Relaxed structures: Pm-3m TmTl(100) on P4/nmm WO3(001)

2 cells of TmTl(100) on 1 of WO3(001), with [01-1] along [100]; the film is strained by +1.1% and +1.1% in the plane and −2.0% along its normal. The learned potential PET-MAD placed the film on the substrate, for up to three pairs of terminations. DFT then relaxed up to 6 Å on each side of the interface, with the rest of the substrate held and the rest of the film rigid, and the same atoms of each slab alone.

The interface (36 O, 8 Tl, 8 Tm and 12 W atoms), relaxed in r2SCAN+rVV10:
64
Lattice="5.3025 0 0 0 5.3025 0 0 0 50.4" pbc="T T F"
O 0 2.65 6.674
W 0.006 2.653 8.359
O 1.351 1.299 8.634
O 3.949 1.298 8.636
O 1.346 4.006 8.624
O 3.942 3.998 8.624
W 2.656 0.001 9.05
O 5.3 2.655 10.682
O 2.653 5.3 10.768
W 0 2.651 12.437
O 1.326 1.326 12.693
O 3.977 1.326 12.693
O 1.326 3.977 12.693
O 3.977 3.977 12.693
W 2.651 0 12.95
O 0 2.651 14.604
O 2.651 0 14.703
W 0 2.651 16.357
O 1.326 1.326 16.614
O 3.977 1.326 16.614
O 1.326 3.977 16.614
O 3.977 3.977 16.614
W 2.651 0 16.87
O 0 2.651 18.524
O 2.651 0 18.623
W 0 2.651 20.277
O 1.326 1.326 20.534
O 3.977 1.326 20.534
O 1.326 3.977 20.534
O 3.977 3.977 20.534
W 2.651 0 20.791
O 0 2.651 22.445
O 2.651 0 22.544
W 0 2.651 24.198
O 1.326 1.326 24.454
O 3.977 1.326 24.454
O 1.326 3.977 24.454
O 3.977 3.977 24.454
W 2.65 5.294 24.506
O 0.013 2.808 26.434
O 2.689 5.186 26.492
W 0.305 2.66 28.13
W 2.965 0.018 28.269
O 4.737 0.89 28.27
O 1.876 1.639 28.409
O 4.065 3.728 28.929
O 1.42 4.093 29.07
O 3.172 0.515 30.221
Tm 2.755 2.608 30.322
Tm 0.006 5.279 30.273
Tl 0.094 2.5 32.261
Tl 2.668 5.157 32.651
Tm 2.757 2.514 34.207
Tm 0.048 5.184 34.204
Tl 0.068 2.523 36.088
Tl 2.719 5.175 36.088
Tm 2.719 2.523 37.904
Tm 0.068 5.175 37.904
Tl 0.072 2.526 39.83
Tl 2.723 5.177 39.83
Tm 2.719 2.521 41.669
Tm 0.068 5.172 41.669
Tl 0.071 2.517 43.389
Tl 2.722 5.168 43.389

The strained slab of Pm-3m TmTl(100) alone (8 Tl and 8 Tm atoms), relaxed in r2SCAN+rVV10:
16
Lattice="5.3025 0 0 0 5.3025 0 0 0 26.88" pbc="T T F"
Tm 2.489 2.56 7.218
Tm 5.141 5.212 7.218
Tl 5.141 2.56 8.9
Tl 2.49 5.211 8.9
Tm 2.49 2.561 10.786
Tm 5.141 5.212 10.785
Tl 5.142 2.562 12.604
Tl 2.491 5.213 12.604
Tm 2.491 2.562 14.42
Tm 5.142 5.213 14.42
Tl 5.146 2.565 16.346
Tl 2.494 5.216 16.346
Tm 2.491 2.56 18.185
Tm 5.142 5.211 18.185
Tl 5.145 2.555 19.905
Tl 2.494 5.207 19.905
